Relaxed surfaces of AgMgIn2V3O12 (C2/c)

Miller indices refer to the conventional cell with roughly a = 12.6 Å, b = 13.2 Å, c = 6.9 Å, beta = 112.5°. A slab's termination, or an adsorbate's site, needn't be the most stable one. Unless it was free, the lattice is the bulk crystal's, which may come from another functional.

A (110) slab (4 Ag, 8 In, 4 Mg, 48 O and 12 V atoms), relaxed in PBEsol with the first 44 atoms held:
76
Lattice="6.9137 0 0 2.2933 8.6678 0 0 0 32.0313" pbc="T T F"
O 7.435 5.643 11.625
O 7.043 1.675 11.688
Ag 2.293 3.652 11.736
Ag 5.75 3.652 11.736
O 4.065 1.661 11.847
O 4.457 5.629 11.783
O 4.528 8.349 12.557
In 2.428 8.597 12.948
V 3.708 0.521 13.034
O 7.303 8.039 13.188
V 4.022 5.635 13.428
O 7.522 3.856 13.719
O 3.587 4.01 13.681
Mg 7.479 5.984 13.725
O 2.595 6.585 13.71
O 5.448 6.063 14.321
O 3.484 1.265 14.521
O 6.941 1.277 14.532
V 7.165 2.863 15.032
In 3.591 3.041 15.603
O 5.692 3.465 15.786
O 7.654 5.777 15.84
O 1.553 2.891 16.191
O 3.515 5.202 16.245
In 5.616 5.627 16.429
V 2.042 5.805 16.999
O 2.266 7.39 17.5
O 5.723 7.403 17.511
O 3.759 2.605 17.71
O 6.611 2.083 18.321
Mg 1.728 2.684 18.306
O 1.685 4.812 18.312
O 5.62 4.657 18.351
V 5.185 3.032 18.603
O 1.904 0.628 18.843
V 5.499 8.147 18.997
In 6.779 0.07 19.083
O 4.678 0.318 19.474
O 4.75 3.039 20.248
O 5.142 7.006 20.185
Ag 3.457 5.015 20.296
Ag 6.914 5.015 20.296
O 2.164 6.992 20.343
O 1.772 3.025 20.407
O 2.846 4.207 7.308
O 5.848 4.174 7.45
In 7.818 4.347 7.975
V 4.304 4.411 8.274
O 4.315 5.962 8.934
O 8.012 6.151 8.942
O 6.071 1.199 9.174
O 4.168 3.298 9.537
O 2.016 0.688 9.665
O 1.013 3.236 9.72
Mg 4.114 1.289 9.862
V 0.534 1.6 10.019
O 6.461 7.927 10.316
V 7.786 6.813 10.465
In 4.419 7.362 10.471
O 2.341 7.651 10.934
O 6.866 1.017 21.098
In 4.788 1.306 21.56
V 1.421 1.855 21.566
O 2.746 0.741 21.716
V 8.673 7.068 22.012
Mg 5.093 7.379 22.169
O 8.194 5.431 22.312
O 7.191 7.98 22.366
O 5.039 5.37 22.494
O 3.136 7.469 22.858
O 1.195 2.517 23.089
O 4.892 2.706 23.097
V 4.903 4.257 23.758
In 1.389 4.32 24.057
O 3.359 4.494 24.581
O 6.361 4.461 24.724

A (100) slab (4 Ag, 8 In, 4 Mg, 48 O and 12 V atoms), relaxed in PBEsol with the first 30 atoms held:
76
Lattice="6.9137 0 0 0 13.1868 0 0 0 25.6831" pbc="T T F"
O 2.595 3.512 11.128
O 6.052 9.675 11.128
Ag 2.293 0 11.53
Ag 5.75 0 11.53
V 4.022 2.607 11.53
Mg 0.565 3.065 11.53
Mg 4.022 10.122 11.53
V 0.565 10.58 11.53
O 5.448 3.512 11.931
O 1.991 9.675 11.931
O 3.587 1.535 12.777
O 0.13 11.652 12.777
O 0.609 1.442 12.906
O 4.065 11.744 12.906
O 0.74 4.28 13.272
O 4.197 8.907 13.272
O 2.266 6.585 13.488
O 5.723 6.602 13.488
In 5.616 4.548 13.817
In 2.159 8.638 13.817
O 3.515 4.106 13.954
O 0.058 9.08 13.954
V 2.042 5.054 14.136
V 5.499 8.132 14.136
V 0.251 1.539 14.55
V 3.708 11.648 14.55
O 5.692 2.487 14.732
O 2.235 10.7 14.732
In 3.591 2.045 14.868
In 0.134 11.142 14.868
O 6.69 5.198 7.34
O 3.234 7.989 7.34
O 6.406 2.239 7.745
O 2.949 10.948 7.745
O 4.481 0.019 7.812
O 1.024 13.167 7.812
O 2.331 2.551 8.144
O 5.788 10.636 8.144
In 4.406 2.059 8.235
In 0.949 11.128 8.235
V 0.856 1.531 8.46
V 4.313 11.656 8.46
O 4.455 4.153 8.756
V 6.052 5.087 8.794
V 2.595 8.1 8.794
O 0.998 9.034 8.756
In 2.388 4.49 9.212
In 5.845 8.697 9.212
O 2.287 6.517 9.364
O 5.744 6.67 9.364
O 0.362 4.286 9.813
O 3.819 8.901 9.813
O 0.645 1.437 10.135
O 4.102 11.75 10.135
O 4.467 1.541 10.286
O 1.01 11.646 10.286
O 0.024 0.011 15.197
O 3.481 13.176 15.197
O 1.563 2.295 15.399
O 5.02 10.892 15.399
O 5.567 5.122 15.833
O 1.684 5.163 15.794
O 5.141 8.024 15.794
O 2.11 8.065 15.833
O 3.724 3.093 16.813
O 0.267 10.093 16.813
Mg 1.642 3.522 16.942
Mg 5.099 9.665 16.942
Ag 3.419 6.597 16.987
Ag 6.876 6.59 16.987
V 5.172 4.127 17.205
V 1.715 9.059 17.205
O 6.69 3.468 17.663
O 3.233 9.719 17.663
O 4.61 5.266 18.284
O 1.153 7.921 18.284

A (010) slab (4 Ag, 8 In, 4 Mg, 48 O and 12 V atoms), relaxed in PBEsol:
76
Lattice="6.9137 0 0 -2.3271 11.2529 0 0 0 27.7468" pbc="T T F"
O 5.933 3.487 7.265
O 2.027 7.72 7.284
Ag 3.774 0.034 7.595
O 2.109 1.32 8.642
V 5.559 3.043 8.749
V 2.454 8.211 8.74
O -0.966 9.912 8.701
O 2.786 9.881 8.685
O 5.149 1.399 8.757
O 4.119 3.983 9.34
O 3.904 7.303 9.333
In 2.202 3.27 9.484
In -1.073 7.97 9.496
V -0.608 11.247 9.691
O 0.115 3.243 9.8
O 1.018 7.987 9.829
Mg 2.885 11.246 10.269
O 1.994 5.231 10.39
O -0.883 6.019 10.388
O 0.335 0.392 10.65
Mg 4.01 5.631 10.686
O 0.781 10.874 10.656
V 0.56 5.632 11.292
O 2.263 2.37 11.451
O -1.135 8.877 11.467
O 3.024 9.555 11.545
O 5.024 1.699 11.569
In 0.136 2.269 11.778
In 0.995 8.995 11.781
V 3.754 2.579 12.369
O 4.106 4.223 12.359
O 0.145 4.377 12.363
O 0.975 6.878 12.37
O 3.923 7.034 12.354
V 4.283 8.674 12.37
O 0.107 1.96 13.832
O 1.006 9.301 13.833
O 3.564 1.96 13.915
Ag 2.279 5.603 13.87
Ag 5.736 5.603 13.876
O 4.463 9.301 13.914
V 0.298 2.579 15.377
O 0.65 4.223 15.388
O 3.602 4.377 15.384
O 4.432 6.878 15.377
O 0.466 7.034 15.392
V 0.826 8.674 15.377
In 3.593 2.269 15.969
In 4.451 8.995 15.966
O 1.567 1.699 16.178
O -0.433 9.555 16.202
O 5.72 2.37 16.296
O 2.322 8.877 16.28
V 4.017 5.632 16.455
O 3.792 0.392 17.097
Mg 0.554 5.631 17.061
O 4.237 10.874 17.091
O 5.451 5.231 17.357
O 2.573 6.019 17.359
Mg -0.572 11.246 17.477
O 3.572 3.243 17.947
O 4.475 7.987 17.918
V 2.848 11.247 18.056
In 5.659 3.27 18.263
In 2.384 7.97 18.25
O 0.663 3.983 18.407
O 0.448 7.303 18.414
O 1.692 1.399 18.99
V 2.102 3.043 18.998
V -1.003 8.211 19.007
O 2.491 9.912 19.046
O 5.566 1.32 19.105
O -0.671 9.881 19.062
Ag 0.317 0.034 20.152
O 2.476 3.487 20.482
O -1.43 7.72 20.463

A (130) slab (6 Ag, 12 In, 6 Mg, 72 O and 18 V atoms), relaxed in PBEsol with the first 64 atoms held:
114
Lattice="6.9137 0 0 -0.0338 18.1214 0 0 0 29.4969" pbc="T T F"
O 2.235 1.353 11.55
Mg 5.151 16.838 11.462
O 0.13 3.521 11.725
In 1.264 13.357 11.727
O 0.268 17.374 11.732
O 4.065 3.434 11.859
O 5.01 0.782 11.96
In 0.134 1.387 12.011
O 3.121 16.626 12.025
O 3.365 13.644 12.089
O 6.14 12.947 12.175
V 3.708 1.868 12.367
Ag 2.293 5.241 12.701
Ag 5.75 5.241 12.701
V 0.878 8.614 13.036
O 5.327 15.656 13.228
O 1.188 14.959 13.314
In 4.452 9.095 13.391
O 6.49 9.7 13.443
O 1.432 11.977 13.378
O 0.521 7.048 13.544
O 4.457 6.961 13.677
O 4.284 11.229 13.67
In 3.289 15.246 13.676
O 2.351 9.129 13.853
Mg 6.315 11.766 13.941
O 0.027 1.827 14.044
O 3.484 1.821 14.028
V 6.628 15.134 14.263
V 2.858 11.932 14.367
O 0.609 4.483 14.546
O 3.587 4.638 14.585
O 3.293 13.484 14.912
O 6.271 13.638 14.951
V 4.022 6.189 15.129
V 0.251 2.988 15.234
O 3.396 16.301 15.469
O 6.853 16.295 15.453
Mg 0.565 6.356 15.556
O 4.528 8.993 15.644
In 3.591 2.875 15.821
O 2.595 6.893 15.827
O 2.423 11.161 15.82
O 6.359 11.073 15.953
O 5.448 6.145 16.119
O 0.39 8.422 16.054
In 2.428 9.027 16.106
O 5.692 3.163 16.183
O 1.553 2.465 16.269
V 6.002 9.508 16.461
Ag 1.13 12.881 16.796
Ag 4.587 12.881 16.796
V 3.172 16.254 17.13
O 0.74 5.175 17.322
O 3.515 4.477 17.408
O 3.759 1.495 17.472
In 6.746 16.734 17.486
O 1.87 17.34 17.537
O 2.814 14.688 17.638
O 6.611 0.747 17.765
In 5.616 4.765 17.77
O 6.75 14.601 17.772
O 4.645 16.768 17.947
Mg 1.728 1.284 18.035
O 6.01 0.838 7.318
V 5.603 0.976 8.857
Ag 6.644 15.933 8.956
O 4.159 2.052 9.081
O 2.865 7.795 9.082
O 5.854 7.707 9.185
O 6.09 4.297 9.262
In 2.199 1.5 9.412
O 2.054 3.637 9.475
O 5.212 17.554 9.468
O 2.051 17.501 9.574
In 0.915 7.6 9.696
O 0.12 1.597 9.771
Mg 4.14 4.025 9.881
O 4.594 12.487 9.859
V 4.32 7.529 10.038
V 0.54 4.225 10.213
O 1.337 15.045 10.442
O 5.238 15.033 10.469
O 4.195 5.942 10.61
O 1.011 5.808 10.735
V 1.701 16.654 11.003
V 4.829 13.502 11.074
O 4.333 8.572 11.365
O 1.105 8.762 11.383
O 5.776 9.355 18.114
O 2.552 9.546 18.132
V 2.061 4.636 18.422
V 5.196 1.481 18.49
O 5.88 12.301 18.756
O 2.696 12.175 18.89
O 5.536 3.073 19.013
O 1.716 3.098 19.074
V 6.347 13.885 19.281
V 2.567 10.588 19.46
O 2.342 5.663 19.618
Mg 2.748 14.095 19.616
O 6.763 16.565 19.734
In 5.972 10.515 19.802
O 1.773 0.542 19.985
O 4.811 0.652 19.956
O 4.843 14.481 20.018
In 4.69 16.625 20.084
O 0.797 13.825 20.231
O 1.033 10.409 20.313
O 4.022 10.318 20.416
O 2.739 16.048 20.411
Ag 3.173 2.237 20.507
V 1.312 17.158 20.625
O 0.96 17.328 22.172
